Relaxed point defects in CuGaSnS4 (P4122)

Each is one defect in a periodic cell, named by the atoms that it adds and removes. Nearby atoms may have rearranged, and its site needn't be the most stable one. Unless it was free, the lattice is the bulk crystal's, which may come from another functional.

One S vacancy (Cu8Ga8S31Sn8, charge +2), relaxed in r2SCAN+rVV10:
55
Lattice="-7.2308 -7.2308 0 7.2308 -7.2308 0 0 -7.2308 10.2107" pbc="T T T"
S -1.75 -10.943 0
S 1.745 -10.948 0.017
S 1.687 -3.778 0.023
S -1.709 -3.743 0.021
S 5.482 -7.207 0.108
S -1.699 -7.161 0.155
Cu -5.499 -9.07 1.232
Cu 1.73 -9.027 1.237
S -3.464 -12.719 2.537
S 0.029 -12.716 2.461
Sn -1.697 -10.869 2.548
Sn 5.295 -10.671 2.527
S -3.605 -9.067 2.539
S 3.615 -8.912 2.548
Ga -1.968 -7.441 2.536
S -0.047 -16.247 2.641
Ga -1.701 -14.42 2.554
S -0.057 -8.907 2.642
S -3.447 -5.492 2.568
Cu 1.871 -12.647 3.838
Cu 2.366 -5.416 4.223
S -1.746 -14.491 5
S -1.731 -7.24 4.96
Ga -0.016 -16.174 5.108
S 5.499 -10.762 5.068
S -5.469 -10.738 5.122
S -1.74 -10.74 5.101
S 1.761 -10.727 5.079
Sn -3.605 -8.985 5.145
Ga -0.016 -8.967 5.105
S 1.764 -14.509 5.174
Sn 3.62 -8.96 5.16
S 1.755 -7.264 5.243
Cu -1.883 -12.647 6.344
Cu 5.42 -12.646 6.365
S 0.029 -16.194 7.556
Ga 1.763 -14.48 7.623
S 0.023 -12.713 7.606
S 3.513 -12.71 7.624
Sn 1.76 -10.827 7.636
S 0.029 -8.982 7.56
Sn 1.721 -18.072 7.673
S -3.689 -16.215 7.711
S 3.535 -16.212 7.698
S -3.718 -12.709 7.666
Ga 1.715 -7.228 7.68
S -7.218 -12.713 7.753
Cu -1.771 -16.253 8.962
Cu -1.782 -9.057 8.952
Ga -0.024 -12.741 9.896
S -5.486 -14.441 10.122
S 1.708 -14.401 10.111
Ga -0.009 -19.967 10.201
Sn -3.636 -12.725 10.201
Sn 3.618 -12.726 10.169

One S vacancy (Cu8Ga8S31Sn8, charge -2), loosely relaxed in r2SCAN+rVV10:
55
Lattice="-7.2308 -7.2308 0 7.2308 -7.2308 0 0 -7.2308 10.2107" pbc="T T T"
S 5.472 -7.19 0.048
S 1.793 -3.687 0.008
S -1.668 -7.256 0.077
Sn -3.665 -5.448 0.395
Cu 1.792 -8.946 1.204
Cu -5.516 -9.03 1.334
S -0.042 -12.757 2.421
Ga -1.41 -7.399 2.416
S 0.046 -5.567 2.416
Sn -1.768 -10.879 2.53
S -3.498 -8.896 2.493
S 3.638 -8.819 2.547
Ga 5.52 -7.302 2.512
S -3.504 -12.708 2.56
Sn 5.208 -11.047 2.551
S 0.074 -9.118 2.671
S 7.101 -9.106 2.667
Cu 1.841 -5.445 3.835
Cu 1.371 -12.629 4.097
S -1.733 -7.217 4.899
S -1.717 -14.442 5.011
Ga -0.022 -16.24 5.081
S -5.435 -10.758 5.087
S -1.744 -10.736 5.11
S 1.784 -10.727 5.1
Sn -3.582 -8.955 5.052
Ga 0.035 -8.942 5.131
Sn 3.684 -8.923 5.094
S 1.743 -14.513 5.164
S 1.785 -7.241 5.225
S 5.489 -10.695 5.264
Cu 5.429 -12.665 6.388
Cu -1.877 -12.621 6.434
S 0.077 -16.196 7.532
S 0.063 -8.964 7.523
S 3.568 -16.186 7.612
Ga 1.735 -14.456 7.636
S 3.524 -12.727 7.62
S -3.672 -16.201 7.675
Ga -5.428 -14.438 7.711
S -7.172 -12.711 7.702
S 0.046 -12.689 7.708
Sn -5.42 -10.852 7.67
Sn 1.779 -10.832 7.664
S -3.686 -12.719 7.824
Cu -1.719 -16.306 8.922
Cu -1.745 -9.004 8.87
Ga 0.014 -19.963 10.128
S -5.601 -14.499 10.101
S 1.729 -14.387 10.069
S -1.661 -10.89 10.112
S -1.75 -18.201 10.169
S 1.643 -18.068 10.168
Sn 3.606 -12.728 10.197
Ga -0.053 -12.647 10.172

One S vacancy (Cu8Ga8S31Sn8, charge +1, atomic moments summing to 0.7 μB), loosely relaxed in r2SCAN+rVV10:
55
Lattice="-7.2308 -7.2308 0 7.2308 -7.2308 0 0 -7.2308 10.2107" pbc="T T T"
S 1.727 -10.925 0.024
Sn -3.643 -5.456 0.015
S 1.676 -3.756 0.022
S 5.469 -7.202 0.085
S -1.716 -7.149 0.146
Cu -5.494 -9.042 1.218
Cu 1.796 -9.014 1.289
Ga -1.724 -14.478 2.538
S -3.47 -12.74 2.542
S -0.005 -12.716 2.456
Sn -1.697 -10.868 2.542
S -3.597 -9.089 2.535
S 3.769 -9.076 2.529
Ga -2.005 -7.411 2.53
S -0.056 -8.888 2.634
S -3.532 -5.553 2.562
Sn -1.63 -3.67 2.568
S 0.007 -16.142 2.669
Cu 1.818 -12.674 3.848
Cu 2.355 -5.408 4.222
S -1.766 -14.477 4.999
S -1.739 -7.229 4.962
Ga -0.036 -16.15 5.118
S -5.479 -10.735 5.124
S -1.749 -10.733 5.101
S 1.747 -10.733 5.071
Sn -3.617 -8.975 5.139
Ga -0.018 -8.957 5.087
Sn 3.633 -8.992 5.106
S 1.757 -14.497 5.208
S 5.495 -10.72 5.185
S 1.767 -7.274 5.22
Cu -1.901 -12.636 6.341
Cu 5.405 -12.649 6.394
S 0.031 -8.967 7.541
S 0.03 -16.18 7.579
S 0.024 -12.711 7.6
S 3.505 -12.708 7.641
Sn 1.757 -10.817 7.63
Sn 1.715 -18.069 7.679
S 3.521 -16.201 7.691
Ga 1.755 -14.475 7.655
S -3.729 -12.705 7.665
S 3.531 -8.977 7.692
Ga 1.735 -7.227 7.667
S -7.214 -12.716 7.753
Cu -1.778 -9.038 8.902
Cu -1.784 -16.247 8.957
Ga -0.07 -12.696 9.891
S -5.485 -14.433 10.104
S 1.691 -14.384 10.145
S -1.735 -10.963 10.135
Ga -0.014 -19.973 10.199
S -1.759 -18.166 10.201
Sn 3.602 -12.716 10.186

One S vacancy (Cu8Ga8S31Sn8, charge -1, atomic moments summing to 0.8 μB), relaxed in r2SCAN+rVV10:
55
Lattice="-7.2308 -7.2308 0 7.2308 -7.2308 0 0 -7.2308 10.2107" pbc="T T T"
S -1.688 -7.233 0.098
S 5.483 -7.195 0.059
Sn -3.638 -5.422 0.394
Cu 1.812 -8.972 1.211
Cu -5.487 -9.038 1.307
S -0.049 -12.745 2.431
Ga -1.429 -7.408 2.44
S 0 -5.536 2.435
Ga -1.709 -14.521 2.519
Sn -1.775 -10.881 2.543
S -3.495 -8.908 2.501
S 3.662 -8.878 2.539
Sn -1.957 -3.758 2.494
S -3.517 -12.716 2.555
S 7.123 -9.091 2.648
S 0.072 -9.115 2.672
Cu 1.825 -5.436 3.824
Cu 1.369 -12.635 4.104
S -1.739 -7.221 4.911
S -1.724 -14.459 5.01
Ga -0.018 -16.243 5.075
S -5.442 -10.755 5.085
S -1.747 -10.742 5.115
S 1.773 -10.725 5.099
Sn -3.583 -8.964 5.061
Ga 0.032 -8.94 5.135
Sn 3.667 -8.93 5.096
S 1.741 -14.522 5.17
S 5.465 -10.733 5.161
S 1.783 -7.24 5.217
Cu 5.424 -12.653 6.378
Cu -1.876 -12.635 6.432
S 0.057 -16.21 7.529
S 0.07 -8.946 7.534
S 3.553 -16.188 7.621
Ga 1.726 -14.464 7.636
S 3.521 -12.723 7.629
S -3.674 -16.206 7.667
Ga -5.421 -14.429 7.709
S -7.179 -12.711 7.711
S 0.042 -12.697 7.716
Sn -5.431 -10.858 7.663
Sn 1.769 -10.83 7.656
S -3.68 -12.713 7.836
Cu -1.741 -16.284 8.931
Cu -1.757 -8.995 8.863
Ga 0.009 -19.963 10.136
S -5.54 -14.454 10.131
S 1.736 -14.395 10.077
S -1.665 -10.879 10.105
S -1.749 -18.185 10.187
S 1.662 -18.098 10.182
Ga -0.035 -12.662 10.169
Sn 3.62 -12.728 10.198
S 1.786 -10.931 10.21

One Ga vacancy (Cu8Ga7S32Sn8, charge -3), relaxed in r2SCAN+rVV10:
55
Lattice="-7.2308 -7.2308 0 7.2308 -7.2308 0 0 -7.2308 10.2107" pbc="T T T"
S 1.769 -10.89 0.034
Sn -3.77 -5.507 0.037
S 1.772 -3.754 0
S -1.762 -7.161 0.099
S 5.498 -7.249 0.067
Cu -5.336 -9.083 1.235
Cu 1.897 -8.991 1.243
Ga -1.613 -14.411 2.433
Sn -1.629 -10.898 2.447
S -3.486 -12.706 2.532
S 0.02 -12.718 2.497
S -3.479 -9.013 2.549
Ga -1.734 -7.249 2.533
S -0.025 -5.478 2.47
Sn -1.745 -3.598 2.529
S 0.018 -16.229 2.634
S 0.015 -8.961 2.633
S 3.742 -8.954 2.555
S -3.523 -5.476 2.599
Cu 1.841 -5.416 3.804
Cu 1.774 -12.653 3.899
S -1.732 -14.482 4.996
S -1.756 -7.284 4.989
Ga 0.002 -16.194 5.098
S -5.491 -10.758 5.117
S -1.733 -10.758 5.084
S 1.764 -10.733 5.112
S 5.474 -10.732 5.09
Sn -3.611 -9.037 5.097
Ga 0.005 -8.963 5.1
Sn 3.62 -8.921 5.097
S 1.763 -14.514 5.21
S 1.739 -7.252 5.202
Cu 5.463 -12.654 6.301
Cu -1.831 -12.648 6.395
S -0.011 -16.191 7.568
S 3.486 -16.245 7.647
S 3.53 -12.708 7.598
S -0.012 -8.999 7.567
S 3.494 -8.954 7.64
Ga 1.742 -14.48 7.667
S -3.739 -12.705 7.666
S 0.031 -12.71 7.733
Sn 1.749 -10.831 7.674
S -0.015 -5.488 7.705
Sn 1.632 -18.129 7.755
Ga 1.618 -7.179 7.765
Cu -1.895 -16.222 8.958
Cu -1.894 -9.084 8.966
S -5.495 -14.48 10.13
S 1.769 -14.391 10.101
S -1.765 -18.12 10.17
Ga 0.004 -12.726 10.208
Sn 3.773 -12.736 10.16
S -1.767 -10.987 10.202

One Ga vacancy (Cu8Ga7S32Sn8, charge -2, atomic moments summing to 0.8 μB), relaxed in r2SCAN+rVV10:
55
Lattice="-7.2308 -7.2308 0 7.2308 -7.2308 0 0 -7.2308 10.2107" pbc="T T T"
S 1.761 -10.898 0.039
Sn -3.757 -5.504 0.033
S -1.76 -7.164 0.1
S 5.503 -7.245 0.066
Cu -5.344 -9.075 1.235
Cu 1.889 -8.996 1.242
Ga -1.621 -14.422 2.44
Sn -1.634 -10.89 2.445
S -3.48 -12.707 2.53
S 0.03 -12.724 2.495
S -3.483 -9.012 2.548
Ga -1.729 -7.244 2.535
S -0.018 -5.476 2.468
Sn -1.739 -3.602 2.536
S 0.016 -16.233 2.637
S 0.013 -8.955 2.632
S 3.74 -8.956 2.551
S -3.51 -5.479 2.599
Cu 1.846 -5.416 3.806
Cu 1.79 -12.653 3.883
S -1.727 -14.477 4.991
S -1.757 -7.285 4.999
Ga 0.002 -16.194 5.101
S -5.498 -10.765 5.125
S -1.727 -10.764 5.077
S 1.763 -10.727 5.1
S 5.474 -10.729 5.103
Sn -3.612 -9.042 5.099
Ga 0.004 -8.962 5.097
Sn 3.619 -8.917 5.098
S 1.763 -14.518 5.202
S 1.733 -7.245 5.206
Cu 5.448 -12.655 6.319
Cu -1.838 -12.648 6.393
S -0.009 -16.187 7.569
S 3.517 -12.711 7.599
S -0.01 -9.001 7.563
S 3.495 -8.956 7.644
S 3.49 -16.243 7.65
Ga 1.735 -14.476 7.665
S -3.745 -12.705 7.667
S 0.024 -12.709 7.735
Sn 1.743 -10.835 7.667
S -0.025 -5.493 7.705
Sn 1.638 -18.12 7.756
Ga 1.628 -7.191 7.758
Cu -1.887 -16.227 8.958
Cu -1.881 -9.076 8.965
S -5.498 -14.476 10.131
S 1.767 -14.395 10.1
S -1.757 -18.128 10.162
Ga 0.004 -12.724 10.208
Sn 3.762 -12.734 10.165
S -1.767 -10.978 10.208
S 1.772 -10.977 10.205

One Sn vacancy (Cu8Ga8S32Sn7, charge -4), relaxed in r2SCAN+rVV10:
55
Lattice="-7.2308 -7.2308 0 7.2308 -7.2308 0 0 -7.2308 10.2107" pbc="T T T"
S -1.804 -7.204 0.045
S 1.738 -3.742 -0.001
Ga 0.225 -12.747 0.064
S 1.766 -10.934 0.06
S 5.51 -7.164 0.104
Cu -5.54 -9.056 1.217
Cu 1.68 -9.013 1.223
Ga -1.881 -7.16 2.379
S -0.061 -5.477 2.436
Sn -1.882 -3.687 2.394
Ga -1.713 -14.487 2.536
S -0.011 -12.711 2.527
Sn -1.729 -10.827 2.53
S -3.579 -9.018 2.539
S 3.651 -8.954 2.529
S -3.568 -5.491 2.499
S -3.514 -12.709 2.569
S -0.077 -16.26 2.655
S -0.074 -8.932 2.662
Cu 1.784 -5.413 3.806
Cu 1.916 -12.654 3.899
S -1.733 -14.512 4.999
S -1.767 -7.244 4.995
Ga 0.002 -16.288 5.1
S -5.465 -10.764 5.136
S 5.467 -10.762 5.068
S -1.743 -10.736 5.1
S 1.746 -10.735 5.106
Sn -3.614 -8.975 5.105
Sn 3.617 -8.973 5.096
Ga 0 -8.877 5.102
S 1.737 -14.512 5.203
S 1.767 -7.244 5.208
Cu -1.913 -12.655 6.308
Cu 5.449 -12.643 6.396
S 0.081 -16.259 7.548
S 0.073 -8.933 7.544
S 3.518 -12.708 7.634
S 3.581 -16.184 7.673
Ga 1.717 -14.485 7.667
S -3.663 -12.722 7.705
S 0.012 -12.711 7.674
Sn 1.729 -10.829 7.675
S 3.581 -9.019 7.666
Ga -5.352 -14.392 7.822
S -7.169 -12.707 7.766
Sn -5.347 -10.918 7.81
Cu -1.688 -16.286 8.985
Cu -1.683 -9.012 8.98
S 1.721 -14.395 10.099
Ga -0.22 -12.745 10.138
S -1.765 -10.933 10.144
S -1.736 -18.204 10.205
S -5.422 -14.437 10.156
Sn 3.615 -12.72 10.207

One Sn vacancy (Cu8Ga8S32Sn7, charge -3, atomic moments summing to 0.8 μB), relaxed in r2SCAN+rVV10:
55
Lattice="-7.2308 -7.2308 0 7.2308 -7.2308 0 0 -7.2308 10.2107" pbc="T T T"
S -1.738 -10.959 0.003
Ga 0.206 -12.736 0.06
S 1.778 -10.943 0.062
S -1.805 -7.199 0.05
S 5.51 -7.166 0.104
Cu -5.525 -9.045 1.218
Cu 1.684 -9.02 1.219
Ga -1.876 -7.155 2.405
S -0.057 -5.478 2.43
Sn -1.882 -3.691 2.397
Ga -1.717 -14.483 2.541
S -0.012 -12.713 2.521
Sn -1.733 -10.838 2.547
S -3.572 -9.023 2.542
S 3.656 -8.955 2.522
S -3.574 -5.499 2.487
S -0.076 -16.255 2.648
S -3.519 -12.711 2.565
S -0.076 -8.937 2.654
Cu 1.781 -5.412 3.809
Cu 1.915 -12.654 3.89
S -1.731 -14.513 5
S -1.764 -7.247 4.993
Ga 0.002 -16.284 5.101
S -5.466 -10.765 5.143
S 5.469 -10.764 5.06
S -1.745 -10.734 5.111
S 1.748 -10.732 5.096
Sn -3.617 -8.975 5.112
Sn 3.621 -8.973 5.089
Ga 0 -8.878 5.102
S 1.736 -14.512 5.202
S 1.766 -7.247 5.209
Cu -1.913 -12.658 6.317
Cu 5.452 -12.643 6.392
S 0.078 -16.253 7.557
S 3.522 -12.71 7.637
S 0.076 -8.938 7.551
S 3.577 -16.185 7.679
Ga 1.72 -14.482 7.661
S -3.658 -12.731 7.716
S 0.013 -12.714 7.68
Sn 1.732 -10.839 7.66
S 3.573 -9.024 7.66
Ga -5.356 -14.387 7.798
S -7.172 -12.709 7.771
Sn -5.349 -10.921 7.805
Cu -1.705 -16.274 8.986
Cu -1.686 -9.019 8.984
S 1.723 -14.398 10.099
Ga -0.203 -12.735 10.141
S -1.776 -10.943 10.14
S -5.424 -14.432 10.153
Sn 3.616 -12.716 10.206
S 1.74 -10.959 10.203

One interstitial S atom (Cu8Ga8S33Sn8, charge -2), relaxed in r2SCAN+rVV10:
57
Lattice="-7.2308 -7.2308 0 7.2308 -7.2308 0 0 -7.2308 10.2107" pbc="T T T"
Sn 3.625 -5.515 0.041
S 1.718 -3.734 -0.001
S -1.688 -7.287 0.063
S 5.511 -7.301 0.138
Cu 1.147 -9.151 0.799
Cu -5.503 -9.084 1.233
S 3.391 -9.896 1.89
S 0.04 -5.574 2.448
S 0.04 -12.689 2.464
Sn -1.737 -10.836 2.54
S -3.542 -9.016 2.52
Ga -1.748 -7.308 2.517
Sn -1.665 -3.767 2.5
Ga -1.573 -14.384 2.625
S -0.04 -8.994 2.646
S -3.477 -5.671 2.586
S -0.058 -16.246 2.652
S -3.505 -12.565 2.656
S 3.505 -8.166 2.825
Cu 1.892 -12.667 3.884
Cu 1.807 -5.41 3.902
S 5.47 -10.732 5.046
S -1.71 -7.285 4.992
Ga 0.036 -16.209 5.099
S -1.63 -14.435 5.086
S -5.457 -10.752 5.077
S -1.69 -10.743 5.117
S 1.837 -10.725 5.076
Sn -3.562 -8.986 5.105
S 1.794 -14.513 5.186
Ga 0.05 -8.976 5.153
Sn 3.683 -8.872 5.261
S 1.714 -7.215 5.307
Cu 5.346 -12.652 6.25
Cu -1.812 -12.594 6.385
S 0.068 -16.245 7.516
Ga 1.79 -14.496 7.624
S -3.709 -12.773 7.591
S 3.553 -12.771 7.603
Sn -5.493 -10.931 7.6
S 0.06 -9.037 7.571
S 3.555 -16.278 7.675
S -3.661 -16.24 7.747
S 0.077 -12.75 7.68
Sn 1.805 -10.9 7.654
Ga 1.679 -7.247 7.692
S -0.054 -5.528 7.677
Cu -1.653 -16.331 8.935
Cu -1.716 -9.092 8.942
S 1.716 -14.499 10.045
Ga -0.07 -20.051 10.112
S 1.573 -18.32 10.084
S -5.518 -14.5 10.1
Ga 0.029 -12.787 10.123
S -1.617 -11.05 10.103
S -1.727 -18.197 10.196
Sn -3.581 -12.801 10.181

One interstitial S atom (Cu8Ga8S33Sn8, charge -1, atomic moments summing to 0.7 μB), relaxed in r2SCAN+rVV10:
57
Lattice="-7.2308 -7.2308 0 7.2308 -7.2308 0 0 -7.2308 10.2107" pbc="T T T"
Sn 3.632 -5.51 0.039
S -1.695 -7.279 0.051
S 5.49 -7.282 0.126
Cu 1.254 -9.158 0.85
Cu -5.459 -9.089 1.25
S 3.372 -9.945 1.978
S 0.039 -12.69 2.449
S 0.04 -5.577 2.44
Sn -1.729 -10.836 2.539
S -3.531 -9.018 2.518
Ga -1.738 -7.313 2.51
Sn -1.655 -3.769 2.521
S -0.054 -16.247 2.644
Ga -1.568 -14.393 2.617
S -3.506 -12.568 2.632
S -0.031 -8.994 2.64
S -3.483 -5.682 2.552
S 3.502 -8.159 2.811
Cu 1.868 -12.671 3.85
Cu 1.796 -5.409 3.88
S -1.712 -7.283 4.988
Ga 0.033 -16.201 5.103
S -1.626 -14.427 5.082
S -5.465 -10.746 5.066
S -1.697 -10.742 5.112
S 1.836 -10.717 5.07
S 5.464 -10.727 5.061
Sn -3.567 -8.984 5.099
S 1.794 -14.511 5.182
Ga 0.046 -8.974 5.156
Sn 3.681 -8.854 5.25
S 1.709 -7.21 5.31
Cu 5.365 -12.655 6.285
Cu -1.796 -12.589 6.409
S 0.062 -16.247 7.526
Ga 1.784 -14.5 7.624
S -3.706 -12.766 7.61
S 3.553 -12.763 7.631
Sn -5.497 -10.929 7.583
Sn 1.794 -10.896 7.637
S 0.044 -9.041 7.582
S 3.54 -16.276 7.666
S -3.676 -16.237 7.736
S 0.078 -12.751 7.687
Ga 1.665 -7.252 7.692
S -0.048 -5.525 7.685
Cu -1.708 -16.334 8.909
Cu -1.778 -9.1 8.929
Ga -0.058 -20.042 10.123
S 1.612 -18.325 10.07
S -5.507 -14.495 10.101
S 1.737 -14.483 10.053
Ga 0.027 -12.786 10.124
S -1.646 -11.057 10.121
S -1.73 -18.206 10.191
Sn -3.577 -12.806 10.176
S 1.744 -10.975 10.203

One interstitial Sn atom (Cu8Ga8S32Sn9, charge +4), relaxed in r2SCAN+rVV10:
57
Lattice="-7.2308 -7.2308 0 7.2308 -7.2308 0 0 -7.2308 10.2107" pbc="T T T"
S -1.69 -10.924 0.003
S -1.785 -3.687 0.013
S -1.684 -7.197 0.09
S 5.459 -7.202 0.083
Cu -5.499 -9.03 1.281
Cu 1.596 -9.115 1.45
S 0.002 -12.694 2.433
S -3.529 -8.98 2.444
S 0.002 -5.482 2.437
S -3.508 -5.467 2.533
S 3.729 -5.519 2.53
Ga -1.672 -14.4 2.645
Sn -1.764 -10.87 2.581
S 3.698 -9.004 2.577
Ga -1.747 -7.187 2.554
S -0.075 -16.195 2.65
S -0.127 -8.962 2.712
Sn -1.703 -3.66 2.671
Cu 1.842 -12.618 3.817
Cu 1.846 -5.436 3.803
Sn -3.628 -8.94 4.927
S -1.746 -14.472 5.044
S -5.472 -10.728 5.027
S -1.756 -7.247 5.007
Ga 0.002 -16.175 5.102
S -1.774 -10.718 5.123
S 1.777 -10.719 5.081
Ga 0.002 -8.944 5.101
S 1.751 -14.472 5.161
S 5.477 -10.728 5.174
S 1.76 -7.247 5.194
Sn 3.632 -8.941 5.277
Cu 5.388 -12.667 6.398
Cu -1.834 -12.617 6.388
Sn -5.525 -10.893 7.529
S 0.131 -8.963 7.492
S 0.079 -16.197 7.556
S 3.537 -16.235 7.628
Ga 1.681 -14.404 7.561
Sn 1.77 -10.871 7.625
Ga 1.751 -7.19 7.648
S -3.719 -12.698 7.667
S 3.507 -12.75 7.672
S 0.001 -19.945 7.763
S -3.697 -16.211 7.759
S 0.004 -12.694 7.771
Cu -1.586 -9.088 8.767
Cu -1.728 -16.261 8.925
S -5.543 -14.429 10.112
S 1.779 -14.436 10.122
Ga 0.023 -19.908 10.204
S 1.786 -18.151 10.189
Sn 3.615 -16.218 10.207
Sn -3.614 -12.841 10.205
Ga -0.022 -12.673 10.209
Sn 3.617 -12.56 10.205
S 1.694 -10.923 10.203

One interstitial Sn atom (Cu8Ga8S32Sn9, charge +2), loosely relaxed in r2SCAN+rVV10:
57
Lattice="-7.2308 -7.2308 0 7.2308 -7.2308 0 0 -7.2308 10.2107" pbc="T T T"
S -5.44 -7.121 0.001
S -1.752 -7.256 0.084
S 5.516 -7.235 0.071
Sn 0.26 -1.908 0.173
Cu 1.812 -9.096 1.293
Cu -5.372 -7.59 2.295
S -0.054 -12.763 2.448
S -0.034 -5.526 2.438
Sn -1.773 -10.892 2.538
S 3.733 -9.026 2.544
S -3.547 -8.974 2.553
S -0.042 -9.036 2.602
Ga -1.731 -7.299 2.556
S -3.535 -5.538 2.558
S 3.697 -5.532 2.559
Sn -1.788 -3.718 2.64
S -0.03 -16.205 2.745
Ga -1.791 -14.463 2.669
Cu 1.802 -12.712 3.823
Cu 1.8 -5.438 3.809
Ga -0.014 -9.015 5.003
S -1.731 -7.309 5.008
S -1.757 -14.532 5.064
S -5.512 -10.786 5.094
S -1.754 -10.782 5.098
S 1.735 -10.8 5.056
Sn -3.621 -9.013 5.082
Sn 3.609 -9.022 5.103
S 1.734 -7.313 5.122
S 1.717 -14.54 5.194
S 5.479 -10.795 5.164
Ga -0.032 -16.246 5.263
Cu -1.814 -12.668 6.366
Cu 5.434 -12.717 6.372
S 0.059 -9.038 7.526
Ga 1.755 -7.235 7.494
S 0.014 -16.267 7.622
S 3.445 -16.251 7.61
S -3.708 -12.763 7.62
S 3.543 -12.793 7.622
Sn 1.779 -10.978 7.582
Sn -5.504 -10.913 7.635
Ga 1.715 -14.515 7.665
S 0.017 -12.776 7.748
S 3.465 -9.023 7.666
S 0.038 -5.556 7.755
Cu -1.897 -8.863 8.673
Cu -1.857 -16.308 8.923
S 1.773 -14.522 10.12
Ga 0.019 -19.868 10.198
S -1.762 -18.209 10.185
S 1.782 -18.185 10.207
Ga 0.03 -12.874 10.203
Sn 3.655 -12.827 10.188
Sn -3.543 -12.702 10.169
S 1.824 -11.101 10.191
S -1.734 -10.961 10.197

S in place of one Cu atom (Cu7Ga8S33Sn8, charge +3), loosely relaxed in r2SCAN+rVV10:
56
Lattice="-7.2308 -7.2308 0 7.2308 -7.2308 0 0 -7.2308 10.2107" pbc="T T T"
S -1.678 -10.985 0.039
Ga 0.022 -5.509 0.025
Sn 3.639 -5.491 0.005
S -1.718 -7.233 0.067
S 1.769 -3.718 0.076
S 5.564 -7.161 0.159
Cu 1.751 -9.102 1.243
Cu -5.477 -8.991 1.26
S -3.404 -5.506 2.407
S 3.654 -9.063 2.541
S -3.57 -8.937 2.545
Ga -1.683 -7.261 2.506
S 0.008 -5.493 2.476
Sn -1.68 -3.611 2.511
S -3.432 -12.727 2.579
S 0.213 -12.678 2.627
Sn -1.842 -10.728 2.568
Ga 5.333 -7.409 2.56
S -0.038 -16.171 2.659
S -0.026 -8.992 2.654
S 1.731 -12.577 3.845
Cu 1.885 -5.424 3.826
S -1.729 -14.487 4.99
S -1.802 -7.226 4.983
Ga -0.067 -16.287 5.128
S -5.482 -10.75 5.078
S 5.432 -10.768 5.083
S -1.742 -10.74 5.11
Sn -3.607 -8.993 5.124
Ga -0.083 -8.851 5.137
Sn 3.641 -8.937 5.122
S 1.636 -10.633 5.165
S 1.752 -7.26 5.178
S 1.662 -14.598 5.295
Cu -1.769 -12.647 6.366
Cu 5.351 -12.644 6.378
Sn 1.757 -18.062 7.631
S 0.015 -16.215 7.577
S -3.706 -12.714 7.579
S 0.018 -8.962 7.572
Ga 1.748 -7.245 7.629
S 0.031 -5.481 7.624
S 3.531 -16.198 7.682
S 3.492 -12.709 7.668
S 3.522 -9.002 7.668
Ga 1.717 -14.473 7.772
S 0.03 -12.715 7.781
Sn 1.716 -10.84 7.777
Cu -1.797 -16.321 8.952
Cu -1.785 -9 8.962
Ga 0.034 -19.964 9.941
S -5.473 -14.408 10.082
Sn -3.554 -12.729 10.084
S 1.749 -18.225 10.189
S 1.771 -14.439 10.169
S -1.72 -10.927 10.18

S in place of one Cu atom (Cu7Ga8S33Sn8, charge +1), loosely relaxed in r2SCAN+rVV10:
56
Lattice="-7.2308 -7.2308 0 7.2308 -7.2308 0 0 -7.2308 10.2107" pbc="T T T"
S -1.657 -10.991 0.035
Sn -3.569 -5.5 0.001
S 1.775 -3.702 -0.001
S -1.699 -7.212 0.054
S 5.536 -7.16 0.111
Cu 1.784 -9.062 1.276
Cu -5.456 -9.034 1.283
S 0.018 -5.466 2.431
S 0.1 -12.848 2.547
S -3.497 -9.006 2.494
S 3.705 -8.992 2.53
Ga -1.71 -7.204 2.483
S -3.449 -5.503 2.502
Sn -1.751 -3.648 2.502
S -0.058 -16.245 2.64
S -3.453 -12.716 2.555
Sn -1.709 -10.837 2.593
S -0.024 -8.959 2.645
Ga 5.449 -7.317 2.559
Cu 1.868 -5.359 3.776
S 1.174 -12.882 4.333
S -1.737 -14.499 5.021
Sn -3.516 -9.067 5.041
S -1.757 -7.243 4.984
Ga -0.122 -16.367 5.13
S 1.635 -14.726 5.118
S -1.689 -10.774 5.136
S 5.411 -10.775 5.092
S -5.47 -10.746 5.087
S 1.727 -10.461 5.121
Sn 3.623 -8.875 5.113
Ga 0.047 -8.787 5.136
S 1.792 -7.125 5.193
Cu -1.825 -12.671 6.415
Cu 5.373 -12.667 6.389
S 0.028 -16.23 7.579
S 3.518 -16.156 7.616
S 3.474 -12.706 7.616
S 0.029 -8.907 7.583
S 0.043 -5.462 7.648
Sn 1.785 -18.055 7.656
S -3.675 -16.194 7.69
S -3.7 -12.697 7.664
S 0.049 -12.7 7.734
Sn 1.735 -10.778 7.661
Ga 1.787 -7.221 7.657
Ga 1.698 -14.469 7.761
Cu -1.809 -8.986 8.919
Cu -1.768 -16.324 8.965
Ga 0.034 -19.983 9.958
S -5.468 -14.426 10.093
S 1.775 -14.428 10.148
S 1.754 -18.201 10.206
Ga 0.019 -12.707 10.204
Sn 3.635 -12.702 10.201
S -1.737 -10.917 10.158
